Relaxed structures from a DFT study of Sc on Al's site at the prismatic stacking fault on (11-20) in AlN (P63mc)

They can include metastable forms and reference structures, such as a clean host or a free molecule. Learned potentials proposed many of the starting structures, and made any amorphous part.

A guest at one site (Al119N120Sc), relaxed in r2SCAN:
240
Lattice="9.9579 0 0 0 10.7633 0 -2.4895 0 23.4933" pbc="T T T"
Al 0.009 0.899 0.706
N 3.091 0.898 0.713
Al 4.989 0.899 0.714
N 8.068 0.899 0.712
N 0.601 4.49 0.709
Al 2.5 4.489 0.713
N 5.579 4.489 0.714
Al 7.478 4.489 0.713
Al 0.01 6.282 0.713
N 3.09 6.281 0.715
Al 4.989 6.281 0.715
N 8.069 6.281 0.715
N 0.6 9.87 0.712
Al 2.5 9.869 0.715
N 5.579 9.869 0.715
Al 7.478 9.869 0.714
N 0.601 1.801 2.248
Al 2.5 1.799 2.261
N 5.579 1.799 2.264
Al 7.477 1.8 2.262
Al 0.011 3.593 2.259
N 3.09 3.592 2.265
Al 4.989 3.592 2.266
N 8.069 3.593 2.265
N 0.6 7.182 2.263
Al 2.5 7.181 2.266
N 5.579 7.18 2.267
Al 7.478 7.181 2.266
Al 0.01 8.973 2.264
N 3.09 8.973 2.267
Al 4.989 8.973 2.268
N 8.068 8.973 2.267
Al 0.007 0.901 3.791
N 3.093 0.902 3.81
Al 4.991 0.901 3.815
N 8.066 0.902 3.812
N 0.601 4.496 3.805
Al 2.5 4.493 3.815
N 5.579 4.49 3.818
Al 7.479 4.493 3.816
Al 0.011 6.288 3.815
N 3.09 6.286 3.82
Al 4.989 6.283 3.82
N 8.068 6.287 3.82
N 0.6 9.873 3.814
Al 2.5 9.874 3.818
N 5.579 9.87 3.82
Al 7.478 9.873 3.819
N 0.599 1.802 5.32
Al 2.498 1.801 5.358
N 5.583 1.799 5.367
Al 7.48 1.805 5.364
Al 0.015 3.597 5.353
N 3.089 3.596 5.37
Al 4.989 3.591 5.369
N 8.071 3.599 5.369
N 0.601 7.193 5.364
Al 2.501 7.188 5.371
N 5.579 7.18 5.373
Al 7.477 7.189 5.371
Al 0.011 8.98 5.37
N 3.088 8.98 5.374
Al 4.989 8.973 5.373
N 8.069 8.982 5.375
Al 0.009 0.906 6.865
N 3.105 0.9 6.901
Al 4.992 0.886 6.91
N 8.062 0.913 6.922
N 0.603 4.524 6.887
Al 2.5 4.511 6.913
N 5.582 4.486 6.921
Al 7.477 4.507 6.914
Al 0.004 6.297 6.909
N 3.093 6.3 6.925
Al 4.99 6.278 6.924
N 8.064 6.301 6.926
N 0.594 9.868 6.934
Al 2.496 9.881 6.925
N 5.582 9.858 6.93
Al 7.48 9.881 6.927
N 0.671 1.888 8.282
Al 2.529 1.84 8.43
Al 0.015 3.611 8.417
N 5.553 1.79 8.472
Al 7.448 1.827 8.471
N 3.111 3.621 8.468
Al 4.992 3.582 8.477
N 8.075 3.604 8.465
N 0.604 7.16 8.478
Al 2.497 7.197 8.486
N 5.586 7.168 8.484
Al 7.479 7.202 8.49
Al 0.01 8.947 8.499
Al 4.985 8.949 8.484
N 3.093 8.981 8.479
N 8.073 8.988 8.489
Al 4.973 0.898 10.012
Sc 0.097 1.022 10.031
N 3.031 0.971 10.013
N 7.979 0.982 10.018
N 0.604 4.382 10.005
N 5.593 4.42 10.008
Al 2.509 4.478 10.005
Al 7.489 4.484 10.003
Al 0.018 6.268 10.009
N 3.093 6.337 10.01
Al 4.993 6.273 10.008
N 8.081 6.337 10.009
Al 2.508 9.844 10.026
N 5.566 9.806 10.01
Al 7.466 9.881 10.011
N 0.625 9.722 10.058
Al 7.453 0.889 11.833
N 5.556 0.955 11.826
N 3.099 4.409 11.812
N 8.078 4.411 11.811
Al 0.015 4.475 11.821
Al 4.998 4.48 11.813
N 0.611 6.318 11.815
Al 2.508 6.264 11.816
N 5.587 6.337 11.813
Al 7.484 6.268 11.813
Al 0.014 9.837 11.849
N 3.115 9.785 11.823
N 8.068 9.806 11.817
Al 5 9.858 11.821
Al 2.535 0.86 11.872
N 0.668 0.873 11.991
Al 2.501 3.557 13.341
N 5.59 3.595 13.343
Al 7.481 3.562 13.339
Al 0.01 7.172 13.342
N 3.097 7.154 13.344
Al 4.99 7.189 13.337
N 8.075 7.156 13.34
Al 2.498 8.934 13.344
Al 7.48 8.94 13.341
N 5.589 8.97 13.348
Al 0.009 1.797 13.406
N 3.112 1.786 13.376
Al 4.991 1.815 13.357
N 8.07 1.777 13.355
N 0.605 3.582 13.351
N 0.606 8.944 13.368
Al 2.496 0.881 14.917
N 5.582 0.897 14.904
Al 7.477 0.878 14.909
Al 0.009 4.484 14.904
N 3.089 4.47 14.896
Al 4.988 4.49 14.897
N 8.069 4.47 14.895
N 0.6 6.272 14.9
Al 2.499 6.26 14.899
N 5.579 6.281 14.894
Al 7.477 6.262 14.896
Al 0.012 9.863 14.911
N 3.088 9.851 14.897
Al 4.987 9.87 14.899
N 8.07 9.85 14.896
N 0.599 0.892 14.951
N 5.579 3.586 16.447
Al 7.478 3.581 16.45
N 3.09 7.167 16.446
Al 4.99 7.173 16.447
N 8.068 7.167 16.445
N 5.579 8.966 16.448
Al 7.479 8.961 16.45
Al 0.007 1.791 16.479
N 3.093 1.787 16.459
Al 4.99 1.792 16.455
N 8.066 1.788 16.456
N 0.6 3.584 16.455
Al 2.501 3.58 16.451
Al 0.011 7.169 16.45
N 0.601 8.96 16.458
Al 2.5 8.96 16.452
N 0.601 0.891 18.021
Al 2.5 0.892 18.009
N 5.579 0.893 18.006
Al 7.477 0.891 18.006
N -1.89 4.481 18
Al 0.01 4.483 18.005
N 3.09 4.481 18.002
Al 4.989 4.483 18
N 0.6 6.274 18.004
Al 2.5 6.274 18.001
N 5.579 6.276 18
Al 7.478 6.274 18
N -1.89 9.862 18.001
Al 0.011 9.862 18.007
N 3.09 9.861 18.003
Al 4.989 9.863 18.002
N -1.89 1.793 19.554
Al 0.01 1.793 19.563
N 3.091 1.793 19.557
Al 4.989 1.793 19.555
N 0.6 3.585 19.556
Al 2.5 3.585 19.555
N 5.579 3.586 19.552
Al 7.478 3.586 19.553
N -1.889 7.174 19.551
Al 0.01 7.173 19.554
N 3.09 7.173 19.552
Al 4.989 7.174 19.552
N 0.6 8.965 19.558
Al 2.5 8.966 19.555
N 5.579 8.967 19.554
Al 7.478 8.966 19.553
N 0.601 0.895 21.11
Al 2.5 0.896 21.108
N 5.579 0.895 21.106
Al 7.478 0.896 21.104
N -1.889 4.486 21.102
Al 0.01 4.485 21.106
N 3.09 4.485 21.105
Al 4.989 4.485 21.104
N 0.6 6.278 21.106
Al 2.5 6.278 21.105
N 5.579 6.278 21.105
Al 7.479 6.278 21.104
N -1.889 9.866 21.104
Al 0.01 9.866 21.107
N 3.09 9.866 21.105
Al 4.989 9.866 21.105
N -1.889 1.797 22.651
Al 0.01 1.796 22.657
N 3.09 1.796 22.657
Al 4.989 1.796 22.655
N 0.6 3.589 22.657
Al 2.5 3.589 22.657
N 5.579 3.589 22.655
Al 7.479 3.589 22.653
N -1.889 7.178 22.654
Al 0.01 7.177 22.657
N 3.09 7.177 22.656
Al 4.989 7.177 22.656
N 0.6 8.969 22.658
Al 2.5 8.97 22.658
N 5.579 8.97 22.657
Al 7.478 8.97 22.655

A guest at one site (Al119N120Sc), relaxed in r2SCAN:
240
Lattice="9.9579 0 0 0 10.7633 0 -2.4895 0 23.4933" pbc="T T T"
Al 0.011 0.896 0.71
N 3.09 0.896 0.712
Al 4.99 0.897 0.714
N 8.069 0.897 0.713
N 0.601 4.487 0.699
Al 2.501 4.486 0.709
N 5.58 4.486 0.711
Al 7.478 4.486 0.71
Al 0.011 6.28 0.708
N 3.091 6.279 0.712
Al 4.99 6.279 0.714
N 8.069 6.279 0.712
N 0.601 9.868 0.71
Al 2.5 9.867 0.713
N 5.58 9.867 0.714
Al 7.479 9.867 0.713
Al 0.009 3.586 2.243
N 0.601 1.795 2.26
Al 2.501 1.795 2.263
N 5.58 1.793 2.266
Al 7.479 1.794 2.265
N 3.093 3.587 2.257
Al 4.991 3.587 2.262
N 8.068 3.587 2.26
N 0.602 7.179 2.257
Al 2.501 7.176 2.264
N 5.58 7.176 2.266
Al 7.479 7.177 2.264
Al 0.011 8.971 2.261
N 3.091 8.969 2.265
Al 4.99 8.969 2.266
N 8.069 8.97 2.266
Al 0.012 0.899 3.813
N 3.09 0.898 3.815
Al 4.99 0.896 3.818
N 8.071 0.899 3.818
N 0.601 4.484 3.777
Al 2.5 4.483 3.807
N 5.582 4.484 3.814
Al 7.48 4.486 3.813
Al 0.013 6.278 3.805
N 3.09 6.277 3.817
Al 4.99 6.276 3.818
N 8.071 6.279 3.816
N 0.602 9.872 3.811
Al 2.502 9.868 3.817
N 5.58 9.866 3.819
Al 7.478 9.869 3.817
Al 0.013 3.594 5.325
N 0.601 7.191 5.345
N 0.597 1.79 5.377
Al 2.502 1.793 5.37
N 5.585 1.788 5.374
Al 7.484 1.795 5.374
N 3.1 3.581 5.354
Al 4.991 3.58 5.361
N 8.066 3.592 5.372
Al 2.5 7.182 5.366
N 5.582 7.173 5.371
Al 7.479 7.179 5.367
Al 0.008 8.967 5.355
N 3.095 8.972 5.369
Al 4.992 8.966 5.371
N 8.067 8.973 5.371
N 0.654 4.556 6.781
Al 0.011 0.841 6.913
N 3.1 0.89 6.912
Al 4.99 0.877 6.917
N 8.067 0.9 6.931
Al 2.526 4.512 6.887
N 5.548 4.479 6.92
Al 7.445 4.499 6.915
Al 0.011 6.296 6.89
N 3.1 6.304 6.926
Al 4.989 6.279 6.924
N 8.065 6.286 6.924
N 0.601 9.822 6.916
N 5.582 9.85 6.93
Al 2.499 9.864 6.922
Al 7.479 9.868 6.927
N 0.664 1.609 8.485
Al 2.53 1.767 8.487
N 5.558 1.771 8.482
Al 7.447 1.798 8.49
Sc 0.059 3.552 8.467
N 3.053 3.59 8.475
Al 4.979 3.564 8.486
N 7.951 3.598 8.484
N 0.605 7.147 8.476
Al 2.499 7.192 8.486
N 5.589 7.163 8.484
Al 7.482 7.192 8.487
Al 0.014 8.931 8.487
Al 4.989 8.944 8.489
N 3.095 8.976 8.482
N 8.079 8.973 8.481
Al 0.019 0.826 10.018
N 3.111 0.941 10.024
Al 4.997 0.88 10.017
N 8.078 0.947 10.007
N 5.548 4.427 10.021
Al 2.538 4.494 10.037
Al 7.447 4.497 10.024
Al 0.022 6.298 10.037
Al 4.99 6.288 10.018
N 8.078 6.343 10.015
N 3.098 6.355 10.021
N 0.609 9.742 10.039
Al 2.507 9.849 10.021
N 5.59 9.791 10.016
Al 7.485 9.854 10.014
N 0.661 4.463 10.123
N 0.609 0.938 11.819
Al 2.506 0.883 11.82
Al 7.489 0.888 11.816
N 5.593 0.954 11.818
N 3.108 4.442 11.841
N 8.07 4.435 11.825
Al 4.994 4.504 11.833
Al 2.495 6.289 11.828
Al 7.487 6.289 11.825
N 0.599 6.388 11.846
N 5.593 6.354 11.819
Al 0.017 9.844 11.836
N 3.102 9.793 11.825
N 8.078 9.796 11.821
Al 4.997 9.864 11.822
Al 0.011 4.527 11.869
Al 0.012 1.814 13.334
N 3.095 1.786 13.341
Al 4.989 1.816 13.335
N 8.077 1.787 13.34
Al 2.5 3.569 13.345
N 5.586 3.597 13.349
Al 7.477 3.568 13.342
Al 4.989 7.201 13.344
Al 7.475 8.952 13.347
N 0.607 3.598 13.361
Al 0.003 7.215 13.369
N 3.098 7.17 13.355
N 8.071 7.174 13.358
Al 2.501 8.949 13.351
N 0.61 8.986 13.371
N 5.585 8.981 13.352
N 0.6 0.912 14.897
Al 2.498 0.891 14.898
N 5.578 0.909 14.893
Al 7.476 0.892 14.896
Al 0.007 4.495 14.911
N 3.088 4.478 14.901
Al 4.986 4.495 14.901
N 8.067 4.479 14.898
N 0.599 6.287 14.907
Al 2.498 6.27 14.903
N 5.577 6.287 14.898
Al 7.474 6.27 14.903
Al 0.007 9.886 14.91
N 3.09 9.864 14.901
Al 4.987 9.881 14.901
N 8.067 9.865 14.899
Al 0.01 1.8 16.45
N 3.089 1.794 16.447
Al 4.989 1.799 16.447
N 8.068 1.795 16.446
N 5.578 3.592 16.448
Al 7.477 3.587 16.449
Al 4.988 7.181 16.45
N 8.067 7.177 16.45
N 5.578 8.974 16.448
Al 7.478 8.97 16.45
N 0.6 3.592 16.455
Al 2.499 3.587 16.452
Al 0.009 7.182 16.456
N 3.089 7.176 16.45
N 0.599 8.975 16.453
Al 2.499 8.97 16.452
N 0.6 0.9 18.001
Al 2.499 0.898 18
N 5.579 0.899 17.999
Al 7.478 0.898 17.999
N -1.89 4.487 18
Al 0.009 4.489 18.004
N 3.089 4.487 18.002
Al 4.988 4.488 18.001
N 0.6 6.281 18.005
Al 2.499 6.28 18.003
N 5.578 6.281 18.001
Al 7.477 6.28 18.001
N -1.89 9.869 18.001
Al 0.009 9.871 18.004
N 3.089 9.869 18.003
Al 4.989 9.87 18.001
Al 7.478 3.589 19.55
N -1.89 1.796 19.55
Al 0.01 1.796 19.552
N 3.089 1.796 19.552
Al 4.989 1.796 19.551
N 0.6 3.589 19.553
Al 2.499 3.589 19.553
N 5.579 3.589 19.551
N -1.89 7.178 19.551
Al 0.01 7.179 19.555
N 3.09 7.178 19.553
Al 4.989 7.178 19.552
N 0.6 8.971 19.554
Al 2.5 8.971 19.553
N 5.579 8.971 19.552
Al 7.478 8.971 19.552
N 0.6 0.898 21.103
Al 2.5 0.898 21.103
N 5.579 0.898 21.102
Al 7.478 0.898 21.101
N -1.889 4.487 21.099
Al 0.01 4.487 21.103
N 3.09 4.487 21.103
Al 4.989 4.487 21.102
N 0.6 6.279 21.104
Al 2.5 6.28 21.104
N 5.579 6.279 21.103
Al 7.478 6.28 21.102
N -1.889 9.869 21.103
Al 0.01 9.868 21.105
N 3.09 9.869 21.105
Al 4.989 9.868 21.104
Al 7.478 3.588 22.647
N -1.889 1.795 22.652
Al 0.011 1.795 22.654
N 3.09 1.795 22.655
Al 4.989 1.795 22.654
N 0.601 3.587 22.652
Al 2.5 3.588 22.654
N 5.579 3.588 22.652
N -1.889 7.178 22.651
Al 0.01 7.177 22.655
N 3.09 7.177 22.655
Al 4.989 7.177 22.655
N 0.601 8.97 22.655
Al 2.5 8.97 22.656
N 5.579 8.97 22.655
Al 7.479 8.97 22.653

A guest at one site (Al119N120Sc), relaxed in r2SCAN:
240
Lattice="9.9579 0 0 0 10.7633 0 -2.4895 0 23.4933" pbc="T T T"
Al 0.008 0.896 0.691
N 3.092 0.896 0.705
Al 4.99 0.897 0.708
N 8.066 0.896 0.707
N 0.6 4.488 0.703
Al 2.499 4.486 0.71
N 5.578 4.485 0.712
Al 7.478 4.486 0.711
Al 0.01 6.281 0.707
N 3.089 6.279 0.711
Al 4.989 6.279 0.712
N 8.068 6.279 0.712
N 0.6 9.868 0.706
Al 2.5 9.867 0.709
N 5.579 9.866 0.712
Al 7.478 9.867 0.711
N 0.599 1.795 2.226
Al 2.498 1.793 2.254
N 5.58 1.795 2.261
Al 7.478 1.796 2.259
Al 0.012 3.588 2.252
N 3.088 3.587 2.263
Al 4.988 3.587 2.264
N 8.069 3.588 2.263
N 0.6 7.183 2.257
Al 2.5 7.178 2.263
N 5.578 7.177 2.265
Al 7.477 7.178 2.263
Al 0.01 8.972 2.259
N 3.089 8.971 2.263
Al 4.989 8.97 2.265
N 8.069 8.972 2.265
Al 0.01 0.906 3.774
N 3.098 0.891 3.801
Al 4.989 0.892 3.809
N 8.064 0.901 3.817
N 0.6 4.503 3.792
Al 2.498 4.492 3.812
N 5.58 4.485 3.815
Al 7.477 4.488 3.814
Al 0.006 6.28 3.801
N 3.093 6.281 3.814
Al 4.991 6.278 3.817
N 8.065 6.282 3.816
N 0.595 9.866 3.821
Al 2.499 9.866 3.817
N 5.583 9.864 3.819
Al 7.481 9.867 3.82
N 0.648 1.869 5.234
Al 2.524 1.817 5.338
Al 0.01 3.617 5.342
N 5.547 1.795 5.369
Al 7.448 1.802 5.365
N 3.097 3.61 5.373
Al 4.989 3.598 5.373
N 8.064 3.593 5.372
N 0.599 7.141 5.361
Al 2.499 7.17 5.37
N 5.58 7.167 5.377
Al 7.479 7.172 5.375
Al 0.01 8.926 5.362
N 3.098 8.962 5.361
Al 4.99 8.959 5.367
N 8.064 8.97 5.378
Sc 0.077 0.891 6.932
N 3.032 0.907 6.932
Al 4.971 0.889 6.929
N 7.96 0.908 6.932
N 0.595 4.465 6.93
Al 2.497 4.495 6.929
N 5.582 4.478 6.932
Al 7.48 4.494 6.929
Al 0.012 6.263 6.929
N 3.086 6.289 6.932
Al 4.987 6.269 6.929
N 8.071 6.286 6.932
N 0.649 9.699 6.931
Al 2.524 9.833 6.929
N 5.547 9.85 6.932
Al 7.446 9.866 6.928
Al 2.523 1.835 8.532
N 5.556 1.789 8.491
Al 7.449 1.821 8.501
Al 0.009 3.598 8.522
N 3.104 3.615 8.489
Al 4.989 3.578 8.493
N 8.072 3.599 8.489
N 0.608 7.139 8.498
Al 2.499 7.191 8.496
N 5.588 7.161 8.484
Al 7.479 7.193 8.49
Al 0.011 8.91 8.504
Al 4.99 8.94 8.499
N 3.106 8.969 8.499
N 8.073 8.977 8.481
N 0.654 1.862 8.636
N 3.114 0.949 10.03
Al 5 0.888 10.022
N 8.07 0.962 10.017
N 5.592 4.425 10.017
N 0.61 4.456 10.029
Al 2.504 4.5 10.016
Al 7.485 4.493 10.017
Al 0.013 6.283 10.031
N 3.104 6.347 10.02
Al 4.998 6.278 10.016
N 8.075 6.348 10.019
N 0.604 9.803 10.014
N 5.595 9.799 10.016
Al 2.505 9.866 10.016
Al 7.49 9.867 10.013
Al 0.011 0.907 10.062
N 0.614 0.94 11.846
Al 2.51 0.883 11.828
Al 7.482 0.887 11.824
N 5.59 0.952 11.824
N 3.098 4.423 11.819
N 8.08 4.425 11.82
Al 0.018 4.497 11.828
Al 4.994 4.489 11.819
Al 2.507 6.28 11.823
N 5.589 6.342 11.82
Al 7.483 6.278 11.822
N 0.611 6.352 11.831
N 3.099 9.792 11.821
N 8.081 9.799 11.818
Al 0.019 9.856 11.826
Al 4.995 9.862 11.819
Al 0.01 1.813 13.349
N 3.098 1.784 13.348
Al 4.99 1.814 13.34
N 8.076 1.784 13.345
N 0.608 3.594 13.346
Al 2.5 3.564 13.338
N 5.586 3.595 13.343
Al 7.479 3.566 13.337
Al 4.99 7.196 13.341
N 8.075 7.167 13.348
Al 2.5 8.943 13.344
Al 7.479 8.947 13.34
N 5.587 8.976 13.346
Al 0.008 7.198 13.35
N 3.099 7.165 13.35
N 0.608 8.974 13.354
N 0.6 0.904 14.901
Al 2.498 0.886 14.899
N 5.579 0.903 14.894
Al 7.476 0.887 14.897
Al 0.008 4.493 14.899
N 3.089 4.475 14.893
Al 4.987 4.493 14.895
N 8.068 4.476 14.893
N 0.6 6.283 14.899
Al 2.498 6.266 14.899
N 5.579 6.284 14.895
Al 7.476 6.267 14.898
Al 0.009 9.877 14.901
N 3.09 9.858 14.895
Al 4.988 9.875 14.897
N 8.068 9.859 14.894
Al 0.01 1.796 16.45
N 3.09 1.791 16.446
Al 4.989 1.796 16.446
N 8.068 1.791 16.444
N 0.6 3.589 16.446
Al 2.5 3.584 16.446
N 5.579 3.589 16.444
Al 7.478 3.584 16.445
Al 0.01 7.177 16.449
N 3.089 7.172 16.446
Al 4.989 7.177 16.446
N 8.068 7.173 16.445
N 0.6 8.97 16.447
Al 2.5 8.966 16.447
N 5.579 8.97 16.444
Al 7.478 8.966 16.445
N 0.6 0.896 17.999
Al 2.499 0.895 17.998
N 5.579 0.896 17.997
Al 7.478 0.895 17.995
N -1.89 4.484 17.996
Al 0.01 4.485 17.998
N 3.089 4.484 17.998
Al 4.989 4.485 17.997
N 0.6 6.278 18
Al 2.499 6.277 17.999
N 5.579 6.278 17.998
Al 7.478 6.277 17.997
N -1.89 9.865 17.997
Al 0.01 9.867 17.999
N 3.089 9.865 17.998
Al 4.989 9.867 17.997
N -1.889 1.794 19.544
Al 0.01 1.794 19.549
N 3.089 1.794 19.548
Al 4.988 1.794 19.548
N 0.6 3.587 19.549
Al 2.499 3.587 19.549
N 5.579 3.587 19.548
Al 7.478 3.587 19.547
N -1.89 7.176 19.548
N 3.089 7.175 19.55
Al 4.989 7.176 19.549
N 0.6 8.968 19.549
Al 2.499 8.968 19.55
N 5.579 8.968 19.549
Al 7.478 8.968 19.548
Al 0.01 7.176 19.55
N 0.6 0.896 21.099
Al 2.499 0.896 21.1
N 5.578 0.896 21.098
Al 7.478 0.896 21.093
N -1.89 4.486 21.097
Al 0.01 4.485 21.1
N 3.089 4.485 21.101
Al 4.989 4.485 21.1
N 0.6 6.278 21.101
Al 2.499 6.278 21.101
N 5.579 6.278 21.101
Al 7.478 6.278 21.099
N -1.89 9.867 21.098
Al 0.01 9.866 21.1
N 3.089 9.866 21.101
Al 4.989 9.866 21.1
N -1.889 1.796 22.639
Al 0.01 1.794 22.648
Al 4.988 1.795 22.649
Al 7.478 3.588 22.647
N -1.889 7.177 22.649
Al 7.478 8.968 22.65
N 3.089 1.795 22.65
N 0.6 3.588 22.652
Al 2.499 3.588 22.653
N 5.579 3.588 22.652
Al 0.01 7.176 22.652
N 3.089 7.176 22.653
Al 4.989 7.176 22.653
N 0.6 8.968 22.652
Al 2.499 8.969 22.653
N 5.578 8.969 22.652

A guest at one site (Al119N120Sc), relaxed in r2SCAN:
240
Lattice="9.9579 0 0 0 10.7633 0 -2.4895 0 23.4933" pbc="T T T"
Al 0.011 0.899 0.706
N 3.089 0.897 0.709
Al 4.989 0.896 0.712
N 8.069 0.898 0.712
N 0.6 4.484 0.674
Al 2.499 4.483 0.701
N 5.581 4.484 0.708
Al 7.479 4.485 0.706
Al 0.012 6.278 0.7
N 3.089 6.276 0.71
Al 4.989 6.277 0.711
N 8.07 6.278 0.71
N 0.601 9.872 0.704
Al 2.501 9.867 0.71
N 5.579 9.867 0.712
Al 7.478 9.868 0.711
Al 0.011 3.595 2.221
N 3.098 3.58 2.249
N 0.6 7.193 2.24
Al 0.007 8.969 2.248
N 0.595 1.792 2.268
Al 2.499 1.791 2.264
N 5.584 1.79 2.266
Al 7.482 1.792 2.267
Al 4.99 3.582 2.256
N 8.064 3.59 2.264
Al 2.499 7.18 2.26
N 5.581 7.175 2.263
Al 7.478 7.176 2.261
N 3.094 8.97 2.261
Al 4.991 8.968 2.264
N 8.065 8.97 2.263
N 0.649 4.56 3.68
Al 0.011 0.852 3.809
N 3.098 0.885 3.807
Al 4.99 0.886 3.814
N 8.065 0.893 3.824
Al 2.525 4.505 3.785
N 5.547 4.485 3.815
Al 7.448 4.489 3.812
Al 0.011 6.307 3.79
N 3.098 6.298 3.819
Al 4.99 6.288 3.82
N 8.064 6.279 3.818
N 0.6 9.831 3.807
Al 2.499 9.857 3.817
N 5.581 9.857 3.822
Al 7.479 9.859 3.822
N 0.649 1.625 5.38
Al 2.526 1.75 5.378
N 5.548 1.779 5.38
Al 7.448 1.782 5.378
Sc 0.075 3.583 5.377
N 3.035 3.589 5.38
Al 4.974 3.583 5.379
N 7.958 3.589 5.38
N 0.596 7.159 5.38
Al 2.499 7.177 5.379
N 5.583 7.171 5.38
Al 7.483 7.175 5.379
Al 0.014 8.957 5.379
N 3.087 8.973 5.38
Al 4.989 8.965 5.379
N 8.071 8.969 5.38
Al 0.009 0.841 6.945
N 3.098 0.891 6.95
Al 4.988 0.876 6.941
N 8.064 0.899 6.933
N 5.547 4.478 6.942
Al 7.446 4.498 6.942
N 3.097 6.304 6.938
Al 4.988 6.279 6.935
N 8.064 6.286 6.939
N 5.581 9.849 6.936
Al 2.498 9.865 6.939
Al 7.477 9.867 6.933
Al 2.523 4.513 6.97
Al 0.009 6.296 6.965
N 0.599 9.821 6.951
N 0.648 4.55 7.076
N 0.604 1.781 8.483
Al 2.499 1.811 8.494
N 5.591 1.781 8.487
Al 7.482 1.813 8.492
Al 0.01 3.569 8.536
N 3.106 3.587 8.505
Al 4.989 3.56 8.504
N 8.072 3.597 8.489
N 0.608 7.18 8.516
Al 2.499 7.199 8.502
N 5.588 7.165 8.492
Al 7.478 7.196 8.5
Al 0.007 8.945 8.513
Al 4.991 8.946 8.497
N 3.101 8.977 8.494
N 8.073 8.978 8.492
Al 0.019 0.896 10.019
Al 4.996 0.894 10.014
N 3.1 0.96 10.017
N 8.081 0.962 10.015
N 5.592 4.419 10.02
Al 2.505 4.479 10.027
Al 7.486 4.486 10.02
Al 0.021 6.268 10.027
N 3.098 6.334 10.017
Al 4.995 6.272 10.015
N 8.082 6.338 10.018
N 0.612 9.811 10.022
N 5.59 9.805 10.016
Al 2.508 9.871 10.016
Al 7.484 9.872 10.016
N 0.611 4.406 10.056
Al 2.507 0.895 11.82
Al 7.486 0.896 11.819
N 0.611 0.964 11.821
N 5.59 0.962 11.817
N 3.104 4.423 11.826
N 8.077 4.424 11.825
Al 0.014 4.49 11.84
Al 4.998 4.489 11.823
N 0.612 6.344 11.827
Al 2.507 6.274 11.822
N 5.589 6.343 11.818
Al 7.485 6.277 11.82
N 3.101 9.805 11.819
N 8.079 9.806 11.818
Al 0.017 9.874 11.822
Al 4.996 9.871 11.819
Al 0.01 1.817 13.342
N 3.098 1.785 13.345
Al 4.989 1.816 13.338
N 8.076 1.786 13.344
Al 2.501 3.566 13.343
N 5.587 3.596 13.347
Al 7.477 3.566 13.342
Al 0.01 7.201 13.342
N 3.098 7.169 13.345
Al 4.989 7.199 13.338
N 8.076 7.169 13.344
Al 2.5 8.949 13.338
Al 7.479 8.95 13.337
N 0.608 8.981 13.346
N 5.587 8.979 13.343
N 0.609 3.596 13.356
N 0.6 0.905 14.894
Al 2.498 0.887 14.896
N 5.579 0.905 14.892
Al 7.477 0.887 14.895
Al 0.009 4.496 14.902
N 3.09 4.479 14.895
Al 4.988 4.496 14.896
N 8.069 4.479 14.894
N 0.6 6.288 14.895
Al 2.498 6.27 14.896
N 5.579 6.287 14.892
Al 7.477 6.27 14.895
Al 0.009 9.878 14.897
N 3.09 9.86 14.893
Al 4.988 9.877 14.895
N 8.069 9.86 14.892
Al 0.011 1.797 16.446
N 3.09 1.792 16.444
Al 4.989 1.797 16.444
N 8.069 1.792 16.442
N 0.601 3.59 16.446
Al 2.5 3.586 16.446
N 5.579 3.59 16.443
Al 7.479 3.586 16.444
Al 0.01 7.18 16.446
N 3.09 7.174 16.444
Al 4.989 7.179 16.444
N 8.069 7.175 16.442
N 0.6 8.972 16.444
Al 2.5 8.968 16.445
N 5.579 8.972 16.443
Al 7.479 8.968 16.444
N 0.6 0.897 17.997
Al 2.5 0.896 17.997
N 5.579 0.898 17.996
Al 7.479 0.896 17.995
N -1.889 4.485 17.993
Al 0.01 4.487 17.997
N 3.09 4.485 17.997
Al 4.989 4.486 17.995
N 0.6 6.28 17.997
Al 2.5 6.278 17.997
N 5.579 6.28 17.996
Al 7.479 6.278 17.994
N -1.889 9.867 17.995
Al 0.01 9.868 17.996
N 3.09 9.866 17.997
Al 4.989 9.868 17.996
N -1.889 1.794 19.546
Al 0.01 1.794 19.548
N 3.09 1.794 19.548
Al 4.989 1.794 19.548
N 0.601 3.587 19.546
Al 2.5 3.587 19.547
N 5.579 3.587 19.546
Al 7.478 3.587 19.541
N -1.889 7.177 19.544
Al 0.01 7.177 19.548
N 3.09 7.176 19.548
Al 4.989 7.177 19.547
N 0.601 8.969 19.548
Al 2.5 8.969 19.548
N 5.579 8.97 19.547
Al 7.479 8.969 19.546
N 0.6 0.896 21.099
Al 2.5 0.896 21.1
N 5.579 0.896 21.099
Al 7.479 0.896 21.097
N -1.889 4.487 21.087
Al 0.011 4.485 21.096
N 3.09 4.486 21.098
Al 4.988 4.486 21.097
N 0.601 6.278 21.099
Al 2.5 6.279 21.1
N 5.579 6.278 21.099
Al 7.479 6.279 21.095
N -1.889 9.867 21.097
Al 0.011 9.867 21.099
N 3.09 9.866 21.101
Al 4.989 9.866 21.099
N -1.889 1.794 22.647
Al 0.011 1.794 22.65
N 0.603 3.586 22.645
Al 2.501 3.587 22.649
N 5.577 3.586 22.647
Al 7.477 3.586 22.631
N -1.889 7.179 22.644
Al 7.479 8.971 22.648
N 3.09 1.793 22.653
Al 4.989 1.793 22.651
Al 0.01 7.176 22.65
N 3.09 7.176 22.653
Al 4.989 7.176 22.651
N 0.6 8.969 22.651
Al 2.5 8.969 22.653
N 5.579 8.97 22.652
